Relaxed structures: I4/m Ti5Te4(110) on P4/nmm ZrS(001)

2 cells of Ti5Te4(110) on 4 of ZrS(001), with [001] along [100]; the film is strained by +0.1% and −3.9% in the plane and +1.5% along its normal. The learned potential PET-MAD placed the film on the substrate, for up to three pairs of terminations. DFT then relaxed up to 6 Å on each side of the interface, with the rest of the substrate held and the rest of the film rigid, and the same atoms of each slab alone.

The interface (24 S, 16 Te, 20 Ti and 24 Zr atoms), relaxed in r2SCAN+rVV10:
84
Lattice="3.592 0 0 0 14.3682 0 0 0 43.2" pbc="T T F"
S 1.79 3.582 7.021
S 1.79 7.174 7.021
S 1.79 10.766 7.021
S 1.79 14.358 7.021
Zr 3.586 1.785 7.745
Zr 3.586 5.377 7.745
Zr 3.586 8.969 7.745
Zr 3.586 12.561 7.745
Zr 1.796 3.581 9.688
Zr 1.796 7.173 9.688
Zr 1.796 10.765 9.688
Zr 1.796 14.357 9.688
S 0.001 1.786 10.399
S 0.001 5.378 10.399
S 0.001 8.97 10.399
S 0.001 12.562 10.399
S 1.796 0 12.717
S 1.796 3.592 12.717
S 1.796 7.184 12.717
S 1.796 10.776 12.717
Zr 0 1.796 13.339
Zr 0 5.388 13.339
Zr 0 8.98 13.339
Zr 0 12.572 13.339
Zr 1.796 0 15.407
Zr 1.796 3.592 15.407
Zr 1.796 7.184 15.407
Zr 1.796 10.776 15.407
S 0 1.796 16.029
S 0 5.388 16.029
S 0 8.98 16.029
S 0 12.572 16.029
S 1.796 3.595 18.319
S 1.796 7.156 18.327
S 1.796 10.8 18.323
S 1.796 14.351 18.294
Zr 0 1.794 18.839
Zr 0.001 8.978 18.791
Zr 0 5.369 18.954
Zr 0 12.575 18.951
Zr 1.795 0.064 20.935
Zr 1.795 3.639 21.035
Zr 1.795 7.162 20.951
Zr 1.795 10.805 20.982
S 3.591 1.808 21.444
S 3.591 8.965 21.352
S 3.591 5.438 21.647
S 3.591 12.659 21.694
Ti 1.795 12.591 23.591
Te 1.795 3.298 24.037
Te 3.59 10.534 24.106
Ti 3.591 5.389 24.19
Te 3.591 0.086 24.669
Te 1.795 7.396 24.718
Ti 3.591 2.55 25.94
Ti 1.794 9.826 26.061
Ti 1.794 4.936 26.379
Ti 3.59 12.106 26.434
Ti 3.591 7.202 26.82
Ti 1.794 14.305 26.796
Te 1.795 2.475 28.001
Te 3.59 9.654 28.095
Ti 3.59 4.459 28.675
Ti 1.794 11.643 28.675
Te 1.794 6.527 28.835
Te 3.59 13.711 28.835
Te 3.59 3.313 31.194
Te 1.795 10.497 31.194
Ti 1.793 5.381 31.36
Ti 3.589 12.565 31.36
Te 1.793 0.191 32.013
Te 3.589 7.375 32.013
Ti 1.795 2.666 33.208
Ti 3.591 9.85 33.208
Ti 3.591 4.95 33.587
Ti 1.795 12.134 33.587
Ti 3.59 0.026 34.107
Ti 1.794 7.21 34.107
Te 3.589 2.492 35.316
Te 1.793 9.676 35.316
Ti 1.792 4.525 35.59
Ti 3.588 11.709 35.59
Te 3.589 6.519 36.118
Te 1.793 13.703 36.118

The strained slab of I4/m Ti5Te4(110) alone (16 Te and 20 Ti atoms), relaxed in r2SCAN+rVV10:
36
Lattice="3.592 0 0 0 14.3682 0 0 0 25.6" pbc="T T F"
Te 1.797 3.351 6.717
Te 0.001 10.535 6.717
Ti 0.001 5.341 7.253
Ti 1.797 12.525 7.252
Te 0.001 0.177 7.486
Te 1.797 7.362 7.486
Ti 0.001 2.594 8.72
Ti 1.797 9.779 8.72
Ti 1.797 4.925 9.226
Ti 0.001 12.109 9.226
Ti 1.797 0.037 9.593
Ti 0.001 7.221 9.593
Te 1.797 2.496 10.799
Te 0.001 9.68 10.799
Ti 0.001 4.48 11.456
Ti 1.797 11.664 11.456
Te 1.797 6.548 11.616
Te 0.001 13.732 11.616
Te 0.001 3.333 13.975
Te 1.797 10.518 13.975
Ti 1.796 5.402 14.14
Ti 0 12.586 14.14
Te 1.796 0.212 14.794
Te 3.592 7.396 14.794
Ti 1.797 2.687 15.989
Ti 0.001 9.871 15.989
Ti 0.002 4.971 16.368
Ti 1.798 12.155 16.368
Ti 0.001 0.047 16.888
Ti 1.797 7.231 16.888
Te 3.592 2.513 18.097
Te 1.796 9.697 18.097
Ti 1.794 4.545 18.372
Ti 3.591 11.73 18.372
Te 0 6.539 18.899
Te 1.796 13.723 18.899
